Relaxed crystal structures

MgAlSb (P4/nmm), relaxed in r2SCAN+rVV10:
{"group": "P4/nmm", "origin": 2, "cell": {"a": 4.41, "c": 6.842}, "sites": [["Mg", "2a", 0.75, 0.25, 0], ["Al", "2c", 0.25, 0.25, 0.2927], ["Sb", "2c", 0.25, 0.25, 0.6935]]}

MgAlSb (Cmcm), relaxed in r2SCAN+rVV10:
{"group": "Cmcm", "cell": {"a": 4.451, "b": 15.324, "c": 4.863}, "sites": [["Mg", "4c", 0, 0.265, 0.25], ["Al", "4c", 0, 0.0304, 0.25], ["Sb", "4c", 0, 0.6418, 0.25]]}

MgAlSb (R-3m), relaxed in r2SCAN+rVV10:
{"group": "R-3m", "cell": {"a": 4.393, "c": 52.873}, "sites": [["Al", "6c", 0, 0, 0.0242], ["Sb", "6c", 0, 0, 0.3775], ["Mg", "6c", 0, 0, 0.7465], ["Sb", "6c", 0, 0, 0.1082], ["Mg", "6c", 0, 0, 0.4672], ["Al", "6c", 0, 0, 0.1612]]}

MgAlSb (P3m1), relaxed in r2SCAN+rVV10:
{"group": "P3m1", "cell": {"a": 4.482, "c": 109.723}, "sites": [["Mg", "1a", 0, 0, 0], ["Mg", "1a", 0, 0, 0.0663], ["Mg", "1a", 0, 0, 0.1326], ["Mg", "1a", 0, 0, 0.1989], ["Mg", "1a", 0, 0, 0.2652], ["Mg", "1a", 0, 0, 0.3315], ["Mg", "1a", 0, 0, 0.3978], ["Mg", "1a", 0, 0, 0.4641], ["Mg", "1a", 0, 0, 0.5297], ["Sb", "1b", "1/3", "2/3", 0.0152], ["Sb", "1b", "1/3", "2/3", 0.0815], ["Sb", "1b", "1/3", "2/3", 0.1478], ["Sb", "1b", "1/3", "2/3", 0.2141], ["Sb", "1b", "1/3", "2/3", 0.2804], ["Sb", "1b", "1/3", "2/3", 0.3467], ["Sb", "1b", "1/3", "2/3", 0.413], ["Sb", "1b", "1/3", "2/3", 0.4793], ["Mg", "1c", "2/3", "1/3", 0.0245], ["Mg", "1c", "2/3", "1/3", 0.0908], ["Mg", "1c", "2/3", "1/3", 0.1571], ["Mg", "1c", "2/3", "1/3", 0.2234], ["Mg", "1c", "2/3", "1/3", 0.2897], ["Mg", "1c", "2/3", "1/3", 0.356], ["Mg", "1c", "2/3", "1/3", 0.4223], ["Mg", "1c", "2/3", "1/3", 0.4887], ["Mg", "1b", "1/3", "2/3", 0.0419], ["Mg", "1b", "1/3", "2/3", 0.1082], ["Mg", "1b", "1/3", "2/3", 0.1745], ["Mg", "1b", "1/3", "2/3", 0.2408], ["Mg", "1b", "1/3", "2/3", 0.3071], ["Mg", "1b", "1/3", "2/3", 0.3734], ["Mg", "1b", "1/3", "2/3", 0.4397], ["Mg", "1b", "1/3", "2/3", 0.506], ["Sb", "1c", "2/3", "1/3", 0.0514], ["Sb", "1c", "2/3", "1/3", 0.1177], ["Sb", "1c", "2/3", "1/3", 0.184], ["Sb", "1c", "2/3", "1/3", 0.2503], ["Sb", "1c", "2/3", "1/3", 0.3166], ["Sb", "1c", "2/3", "1/3", 0.3829], ["Sb", "1c", "2/3", "1/3", 0.4492], ["Sb", "1c", "2/3", "1/3", 0.5156], ["Sb", "1b", "1/3", "2/3", 0.547], ["Al", "1c", "2/3", "1/3", 0.5561], ["Sb", "1c", "2/3", "1/3", 0.5804], ["Al", "1a", 0, 0, 0.5879], ["Sb", "1a", 0, 0, 0.6123], ["Al", "1b", "1/3", "2/3", 0.6199], ["Sb", "1b", "1/3", "2/3", 0.6442], ["Al", "1c", "2/3", "1/3", 0.6518], ["Sb", "1c", "2/3", "1/3", 0.6761], ["Al", "1a", 0, 0, 0.6837], ["Sb", "1a", 0, 0, 0.7081], ["Al", "1b", "1/3", "2/3", 0.7156], ["Sb", "1b", "1/3", "2/3", 0.74], ["Al", "1c", "2/3", "1/3", 0.7476], ["Sb", "1c", "2/3", "1/3", 0.7719], ["Al", "1a", 0, 0, 0.7794], ["Sb", "1a", 0, 0, 0.8039], ["Al", "1b", "1/3", "2/3", 0.8138], ["Al", "1c", "2/3", "1/3", 0.8267], ["Al", "1a", 0, 0, 0.8344], ["Al", "1b", "1/3", "2/3", 0.84], ["Al", "1c", "2/3", "1/3", 0.8512], ["Al", "1a", 0, 0, 0.8596], ["Al", "1b", "1/3", "2/3", 0.8671], ["Al", "1c", "2/3", "1/3", 0.876], ["Al", "1a", 0, 0, 0.8841], ["Al", "1b", "1/3", "2/3", 0.8931], ["Al", "1c", "2/3", "1/3", 0.9017], ["Al", "1a", 0, 0, 0.9088], ["Al", "1b", "1/3", "2/3", 0.9188], ["Al", "1c", "2/3", "1/3", 0.9275], ["Al", "1a", 0, 0, 0.9331], ["Al", "1b", "1/3", "2/3", 0.9455], ["Al", "1c", "2/3", "1/3", 0.9595], ["Al", "1a", 0, 0, 0.9565], ["Mg", "1b", "1/3", "2/3", 0.9739], ["Sb", "1c", "2/3", "1/3", 0.9856]]}

MgAlSb (P3), relaxed in r2SCAN+rVV10:
{"group": "P3", "cell": {"a": 7.642, "c": 34.933}, "sites": [["Mg", "3d", 0.3242, 0.0081, 0], ["Sb", "3d", 0.6688, 0.0047, 0.0501], ["Mg", "1a", 0, 0, 0.0798], ["Mg", "1b", "1/3", "2/3", 0.0773], ["Mg", "1c", "2/3", "1/3", 0.0808], ["Mg", "3d", 0.6685, 0.0023, 0.1334], ["Sb", "1a", 0, 0, 0.1656], ["Sb", "1b", "1/3", "2/3", 0.1638], ["Sb", "1c", "2/3", "1/3", 0.1662], ["Mg", "3d", 0.3323, -0.0027, 0.2103], ["Sb", "3d", 0.6663, -0.0011, 0.2604], ["Mg", "1a", 0, 0, 0.2896], ["Mg", "1b", "1/3", "2/3", 0.2899], ["Mg", "1c", "2/3", "1/3", 0.289], ["Mg", "3d", 0.6668, -0.0013, 0.3435], ["Sb", "1a", 0, 0, 0.3761], ["Sb", "1b", "1/3", "2/3", 0.376], ["Sb", "1c", "2/3", "1/3", 0.3747], ["Mg", "3d", 0.3378, 0.0035, 0.4192], ["Sb", "3d", 0.6656, 0.0025, 0.4757], ["Al", "1a", 0, 0, 0.5039], ["Al", "1b", "1/3", "2/3", 0.5047], ["Al", "1c", "2/3", "1/3", 0.5067], ["Sb", "1a", 0, 0, 0.58], ["Sb", "1b", "1/3", "2/3", 0.5807], ["Sb", "1c", "2/3", "1/3", 0.5829], ["Al", "3d", 0.3283, -0.0046, 0.6059], ["Sb", "3d", 0.3334, 0.0227, 0.6826], ["Al", "3d", 0.5515, -0.1102, 0.7214], ["Al", "1a", 0, 0, 0.719], ["Al", "1b", "1/3", "2/3", 0.7848], ["Al", "3d", 0.7546, 0.8082, 0.783], ["Al", "3d", 0.8952, 0.5187, 0.7861], ["Al", "1c", "2/3", "1/3", 0.8661], ["Al", "3d", 0.0946, 0.4804, 0.8501], ["Al", "3d", 0.234, 0.1813, 0.8469], ["Mg", "3d", 0.6431, -0.0292, 0.9224], ["Sb", "1a", 0, 0, 0.9506], ["Sb", "1b", "1/3", "2/3", 0.9636], ["Sb", "1c", "2/3", "1/3", 0.9484]]}

MgAlSb (P3m1), relaxed in r2SCAN+rVV10:
{"group": "P3m1", "cell": {"a": 4.494, "c": 105.822}, "sites": [["Mg", "1a", 0, 0, 0], ["Mg", "1a", 0, 0, 0.0687], ["Mg", "1a", 0, 0, 0.1373], ["Mg", "1a", 0, 0, 0.206], ["Mg", "1a", 0, 0, 0.2747], ["Mg", "1a", 0, 0, 0.3433], ["Mg", "1a", 0, 0, 0.412], ["Mg", "1a", 0, 0, 0.4807], ["Sb", "1b", "1/3", "2/3", 0.0154], ["Sb", "1b", "1/3", "2/3", 0.0841], ["Sb", "1b", "1/3", "2/3", 0.1528], ["Sb", "1b", "1/3", "2/3", 0.2215], ["Sb", "1b", "1/3", "2/3", 0.2901], ["Sb", "1b", "1/3", "2/3", 0.3588], ["Sb", "1b", "1/3", "2/3", 0.4274], ["Sb", "1b", "1/3", "2/3", 0.4962], ["Mg", "1c", "2/3", "1/3", 0.0252], ["Mg", "1c", "2/3", "1/3", 0.0939], ["Mg", "1c", "2/3", "1/3", 0.1626], ["Mg", "1c", "2/3", "1/3", 0.2313], ["Mg", "1c", "2/3", "1/3", 0.2999], ["Mg", "1c", "2/3", "1/3", 0.3686], ["Mg", "1c", "2/3", "1/3", 0.4373], ["Mg", "1c", "2/3", "1/3", 0.5059], ["Mg", "1b", "1/3", "2/3", 0.0433], ["Mg", "1b", "1/3", "2/3", 0.112], ["Mg", "1b", "1/3", "2/3", 0.1806], ["Mg", "1b", "1/3", "2/3", 0.2493], ["Mg", "1b", "1/3", "2/3", 0.318], ["Mg", "1b", "1/3", "2/3", 0.3866], ["Mg", "1b", "1/3", "2/3", 0.4553], ["Mg", "1b", "1/3", "2/3", 0.5246], ["Sb", "1c", "2/3", "1/3", 0.0529], ["Sb", "1c", "2/3", "1/3", 0.1216], ["Sb", "1c", "2/3", "1/3", 0.1902], ["Sb", "1c", "2/3", "1/3", 0.2589], ["Sb", "1c", "2/3", "1/3", 0.3276], ["Sb", "1c", "2/3", "1/3", 0.3962], ["Sb", "1c", "2/3", "1/3", 0.4649], ["Sb", "1c", "2/3", "1/3", 0.5328], ["Al", "1c", "2/3", "1/3", 0.5578], ["Sb", "1b", "1/3", "2/3", 0.5657], ["Al", "1b", "1/3", "2/3", 0.5909], ["Sb", "1a", 0, 0, 0.5988], ["Al", "1a", 0, 0, 0.624], ["Sb", "1c", "2/3", "1/3", 0.6319], ["Al", "1c", "2/3", "1/3", 0.6571], ["Sb", "1b", "1/3", "2/3", 0.6649], ["Al", "1b", "1/3", "2/3", 0.6901], ["Sb", "1a", 0, 0, 0.698], ["Al", "1a", 0, 0, 0.7232], ["Sb", "1c", "2/3", "1/3", 0.731], ["Al", "1c", "2/3", "1/3", 0.7563], ["Sb", "1b", "1/3", "2/3", 0.7641], ["Al", "1b", "1/3", "2/3", 0.7893], ["Sb", "1a", 0, 0, 0.7971], ["Al", "1a", 0, 0, 0.8224], ["Al", "1c", "2/3", "1/3", 0.8304], ["Al", "1b", "1/3", "2/3", 0.8363], ["Al", "1a", 0, 0, 0.8479], ["Al", "1c", "2/3", "1/3", 0.856], ["Al", "1b", "1/3", "2/3", 0.8637], ["Al", "1a", 0, 0, 0.8735], ["Al", "1c", "2/3", "1/3", 0.8821], ["Al", "1b", "1/3", "2/3", 0.8905], ["Al", "1a", 0, 0, 0.8993], ["Al", "1c", "2/3", "1/3", 0.9078], ["Al", "1b", "1/3", "2/3", 0.917], ["Al", "1a", 0, 0, 0.9255], ["Al", "1c", "2/3", "1/3", 0.9334], ["Al", "1b", "1/3", "2/3", 0.9441], ["Al", "1a", 0, 0, 0.9516], ["Al", "1c", "2/3", "1/3", 0.9587], ["Mg", "1b", "1/3", "2/3", 0.9727], ["Sb", "1c", "2/3", "1/3", 0.9848]]}

MgAlSb (P-3m1), relaxed in r2SCAN+rVV10:
{"group": "P-3m1", "cell": {"a": 4.498, "c": 110.51}, "sites": [["Mg", "2d", "1/3", "2/3", 0.0087], ["Mg", "2d", "1/3", "2/3", 0.0744], ["Mg", "2d", "1/3", "2/3", 0.1401], ["Mg", "2d", "1/3", "2/3", 0.2058], ["Mg", "2d", "1/3", "2/3", 0.2721], ["Sb", "2d", "2/3", "1/3", 0.0179], ["Sb", "2d", "2/3", "1/3", 0.0836], ["Sb", "2d", "2/3", "1/3", 0.1493], ["Sb", "2d", "2/3", "1/3", 0.215], ["Sb", "2d", "2/3", "1/3", 0.28], ["Mg", "2c", 0, 0, 0.0329], ["Mg", "2c", 0, 0, 0.0986], ["Mg", "2c", 0, 0, 0.1643], ["Mg", "2c", 0, 0, 0.2301], ["Sb", "2d", "1/3", "2/3", 0.0478], ["Sb", "2d", "1/3", "2/3", 0.1135], ["Sb", "2d", "1/3", "2/3", 0.1792], ["Sb", "2d", "1/3", "2/3", 0.245], ["Mg", "2d", "2/3", "1/3", 0.0571], ["Mg", "2d", "2/3", "1/3", 0.1228], ["Mg", "2d", "2/3", "1/3", 0.1885], ["Mg", "2d", "2/3", "1/3", 0.2542], ["Al", "2d", "2/3", "1/3", 0.3038], ["Sb", "2d", "1/3", "2/3", 0.3114], ["Al", "2d", "1/3", "2/3", 0.3356], ["Sb", "2c", 0, 0, 0.3431], ["Al", "2c", 0, 0, 0.3672], ["Sb", "2d", "2/3", "1/3", 0.3747], ["Al", "2d", "2/3", "1/3", 0.3989], ["Sb", "2d", "1/3", "2/3", 0.4063], ["Al", "2d", "1/3", "2/3", 0.4305], ["Al", "2c", 0, 0, 0.438], ["Al", "2d", "2/3", "1/3", 0.4437], ["Al", "2d", "1/3", "2/3", 0.455], ["Al", "2c", 0, 0, 0.4626], ["Al", "2d", "2/3", "1/3", 0.4699], ["Al", "2d", "1/3", "2/3", 0.4798], ["Al", "2c", 0, 0, 0.4877], ["Al", "2d", "2/3", "1/3", 0.4952]]}

MgAlSb (P3m1), relaxed in r2SCAN+rVV10:
{"group": "P3m1", "cell": {"a": 4.488, "c": 101.374}, "sites": [["Mg", "1a", 0, 0, 0], ["Mg", "1a", 0, 0, 0.0717], ["Mg", "1a", 0, 0, 0.1435], ["Mg", "1a", 0, 0, 0.2152], ["Mg", "1a", 0, 0, 0.2869], ["Mg", "1a", 0, 0, 0.3587], ["Mg", "1a", 0, 0, 0.4304], ["Sb", "1b", "1/3", "2/3", 0.0161], ["Sb", "1b", "1/3", "2/3", 0.0878], ["Sb", "1b", "1/3", "2/3", 0.1596], ["Sb", "1b", "1/3", "2/3", 0.2313], ["Sb", "1b", "1/3", "2/3", 0.303], ["Sb", "1b", "1/3", "2/3", 0.3747], ["Sb", "1b", "1/3", "2/3", 0.4466], ["Mg", "1c", "2/3", "1/3", 0.0264], ["Mg", "1c", "2/3", "1/3", 0.0981], ["Mg", "1c", "2/3", "1/3", 0.1698], ["Mg", "1c", "2/3", "1/3", 0.2416], ["Mg", "1c", "2/3", "1/3", 0.3133], ["Mg", "1c", "2/3", "1/3", 0.385], ["Mg", "1c", "2/3", "1/3", 0.4567], ["Mg", "1b", "1/3", "2/3", 0.0452], ["Mg", "1b", "1/3", "2/3", 0.1169], ["Mg", "1b", "1/3", "2/3", 0.1886], ["Mg", "1b", "1/3", "2/3", 0.2604], ["Mg", "1b", "1/3", "2/3", 0.3321], ["Mg", "1b", "1/3", "2/3", 0.4038], ["Mg", "1b", "1/3", "2/3", 0.4762], ["Sb", "1c", "2/3", "1/3", 0.0552], ["Sb", "1c", "2/3", "1/3", 0.127], ["Sb", "1c", "2/3", "1/3", 0.1987], ["Sb", "1c", "2/3", "1/3", 0.2704], ["Sb", "1c", "2/3", "1/3", 0.3421], ["Sb", "1c", "2/3", "1/3", 0.4139], ["Sb", "1c", "2/3", "1/3", 0.4848], ["Al", "1c", "2/3", "1/3", 0.5108], ["Sb", "1b", "1/3", "2/3", 0.5192], ["Al", "1b", "1/3", "2/3", 0.5455], ["Sb", "1a", 0, 0, 0.5538], ["Al", "1a", 0, 0, 0.5803], ["Sb", "1b", "1/3", "2/3", 0.5886], ["Al", "1b", "1/3", "2/3", 0.6149], ["Sb", "1c", "2/3", "1/3", 0.6231], ["Al", "1c", "2/3", "1/3", 0.6494], ["Sb", "1a", 0, 0, 0.6576], ["Al", "1a", 0, 0, 0.684], ["Sb", "1b", "1/3", "2/3", 0.6922], ["Al", "1b", "1/3", "2/3", 0.7185], ["Sb", "1c", "2/3", "1/3", 0.7267], ["Al", "1c", "2/3", "1/3", 0.7529], ["Sb", "1a", 0, 0, 0.7627], ["Mg", "1b", "1/3", "2/3", 0.7823], ["Sb", "1c", "2/3", "1/3", 0.7964], ["Mg", "1a", 0, 0, 0.8097], ["Al", "1c", "2/3", "1/3", 0.8241], ["Al", "1b", "1/3", "2/3", 0.8312], ["Al", "1a", 0, 0, 0.8391], ["Al", "1c", "2/3", "1/3", 0.8506], ["Al", "1b", "1/3", "2/3", 0.8586], ["Al", "1a", 0, 0, 0.8671], ["Al", "1c", "2/3", "1/3", 0.8772], ["Al", "1b", "1/3", "2/3", 0.8865], ["Al", "1a", 0, 0, 0.8944], ["Al", "1c", "2/3", "1/3", 0.9038], ["Al", "1b", "1/3", "2/3", 0.9138], ["Al", "1a", 0, 0, 0.9221], ["Al", "1c", "2/3", "1/3", 0.9304], ["Al", "1b", "1/3", "2/3", 0.942], ["Al", "1a", 0, 0, 0.9494], ["Al", "1c", "2/3", "1/3", 0.9569], ["Mg", "1b", "1/3", "2/3", 0.9715], ["Sb", "1c", "2/3", "1/3", 0.9841]]}

MgAlSb (R-3), relaxed in r2SCAN+rVV10:
{"group": "R-3", "cell": {"a": 17.417, "c": 11.059}, "sites": [["Sb", "18f", 0.1348, 0.1834, 0.3855], ["Sb", "18f", 0.2378, -0.0823, -0.0003], ["Al", "18f", 0.0891, 0.0886, 0.1882], ["Al", "18f", 0.137, -0.0091, 0.0386], ["Mg", "18f", 0.2274, -0.0692, -0.2662], ["Mg", "18f", 0.2938, 0.2134, -0.2587]]}

Mg3Al2Sb2 (R-3m), relaxed in r2SCAN+rVV10:
{"group": "R-3m", "cell": {"a": 4.489, "c": 27.88}, "sites": [["Mg", "3a", 0, 0, 0], ["Sb", "6c", 0, 0, 0.7233], ["Mg", "6c", 0, 0, 0.4374], ["Al", "6c", 0, 0, 0.8229]]}

MgAlSb (Cm), relaxed in r2SCAN+rVV10:
{"group": "Cm", "cell": {"a": 7.742, "b": 4.524, "c": 105.761, "beta": 90.85}, "sites": [["Mg", "2a", 0, 0, 0], ["Mg", "2a", 0.0126, 0, 0.0687], ["Mg", "2a", 0.0239, 0, 0.1374], ["Mg", "2a", 0.0354, 0, 0.2061], ["Mg", "2a", 0.0469, 0, 0.2748], ["Mg", "2a", 0.0584, 0, 0.3435], ["Mg", "2a", 0.0699, 0, 0.4122], ["Mg", "2a", 0.0815, 0, 0.4809], ["Sb", "2a", 0.3362, 0, 0.0154], ["Sb", "2a", 0.3478, 0, 0.0842], ["Sb", "2a", 0.3591, 0, 0.1529], ["Sb", "2a", 0.3706, 0, 0.2216], ["Sb", "2a", 0.3821, 0, 0.2902], ["Sb", "2a", 0.3936, 0, 0.3589], ["Sb", "2a", 0.4051, 0, 0.4276], ["Sb", "2a", 0.4169, 0, 0.4964], ["Mg", "2a", 0.6732, 0, 0.0253], ["Mg", "2a", 0.6848, 0, 0.094], ["Mg", "2a", 0.6962, 0, 0.1627], ["Mg", "2a", 0.7076, 0, 0.2314], ["Mg", "2a", 0.7192, 0, 0.3], ["Mg", "2a", 0.7307, 0, 0.3687], ["Mg", "2a", 0.7422, 0, 0.4374], ["Mg", "2a", 0.754, 0, 0.5061], ["Mg", "2a", 0.3408, 0, 0.0433], ["Mg", "2a", 0.3521, 0, 0.112], ["Mg", "2a", 0.3635, 0, 0.1807], ["Mg", "2a", 0.375, 0, 0.2494], ["Mg", "2a", 0.3865, 0, 0.3181], ["Mg", "2a", 0.398, 0, 0.3868], ["Mg", "2a", 0.4095, 0, 0.4555], ["Mg", "2a", 0.4209, 0, 0.5248], ["Sb", "2a", 0.6779, 0, 0.0529], ["Sb", "2a", 0.6891, 0, 0.1216], ["Sb", "2a", 0.7005, 0, 0.1903], ["Sb", "2a", 0.712, 0, 0.259], ["Sb", "2a", 0.7235, 0, 0.3277], ["Sb", "2a", 0.7351, 0, 0.3964], ["Sb", "2a", 0.7466, 0, 0.4651], ["Sb", "2a", 0.7583, 0, 0.5331], ["Al", "2a", 0.7645, 0, 0.558], ["Sb", "2a", 0.4315, 0, 0.566], ["Al", "2a", 0.4359, 0, 0.5912], ["Sb", "2a", 0.103, 0, 0.5991], ["Al", "2a", 0.1076, 0, 0.6243], ["Sb", "2a", 0.7746, 0, 0.6321], ["Al", "2a", 0.7792, 0, 0.6574], ["Sb", "2a", 0.4463, 0, 0.6652], ["Al", "2a", 0.4509, 0, 0.6904], ["Sb", "2a", 0.1179, 0, 0.6983], ["Al", "2a", 0.1225, 0, 0.7235], ["Sb", "2a", 0.7896, 0, 0.7314], ["Al", "2a", 0.7941, 0, 0.7566], ["Sb", "2a", 0.4611, 0, 0.7644], ["Al", "2a", 0.466, 0, 0.7897], ["Sb", "2a", 0.133, 0, 0.7974], ["Al", "2a", 0.1356, 0, 0.8227], ["Al", "2a", 0.8013, 0, 0.8303], ["Al", "2a", 0.463, 0, 0.8362], ["Al", "2a", 0.1053, 0, 0.8482], ["Al", "2a", 0.7668, 0, 0.8559], ["Al", "2a", 0.4259, 0, 0.8636], ["Al", "2a", 0.0771, 0, 0.8738], ["Al", "2a", 0.7373, 0, 0.882], ["Al", "2a", 0.3965, 0, 0.8905], ["Al", "2a", 0.0536, 0, 0.8998], ["Al", "2a", 0.7138, 0, 0.9078], ["Al", "2a", 0.3702, 0, 0.9173], ["Al", "2a", 0.0259, 0, 0.9261], ["Al", "2a", 0.6867, 0, 0.9334], ["Al", "2a", 0.3377, 0, 0.9443], ["Al", "2a", -0.0021, 0, 0.952], ["Al", "2a", 0.6633, 0, 0.9587], ["Mg", "2a", 0.3266, 0, 0.9727], ["Sb", "2a", 0.6627, 0, 0.9848]]}

Al (Im-3m), relaxed in r2SCAN+rVV10:
{"group": "Im-3m", "cell": {"a": 3.185}, "sites": [["Al", "2a", 0, 0, 0]]}

MgAlSb (Cm), relaxed in r2SCAN+rVV10:
{"group": "Cm", "cell": {"a": 7.702, "b": 4.534, "c": 34.823, "beta": 92.61}, "sites": [["Mg", "2a", 0, 0, 0], ["Mg", "2a", 0.0383, 0, 0.2055], ["Mg", "2a", 0.0817, 0, 0.4141], ["Mg", "2a", 0.3584, 0, 0.1267], ["Mg", "2a", 0.3968, 0, 0.3357], ["Mg", "2a", 0.6849, 0, 0.0718], ["Mg", "2a", 0.7228, 0, 0.2808], ["Mg", "2a", 0.7619, 0, 0.4957], ["Al", "2a", 0.0445, 0, 0.6302], ["Al", "2a", 0.0922, 0, 0.554], ["Al", "2a", 0.2702, 0, 0.6928], ["Al", "2a", 0.3078, 0, 0.8972], ["Al", "2a", 0.3786, 0, 0.6169], ["Al", "2a", 0.4232, 0, 0.5373], ["Al", "2a", 0.6229, 0, 0.7964], ["Al", "2a", 0.7306, 0, 0.584], ["Sb", "2a", 0.2927, 0, 0.8205], ["Sb", "2a", 0.3426, 0, 0.0391], ["Sb", "2a", 0.3801, 0, 0.2492], ["Sb", "2a", 0.4264, 0, 0.4568], ["Sb", "2a", 0.6118, 0, 0.7191], ["Sb", "2a", 0.7004, 0, 0.154], ["Sb", "2a", 0.7387, 0, 0.3636], ["Sb", "2a", 0.9774, 0, 0.9212]]}
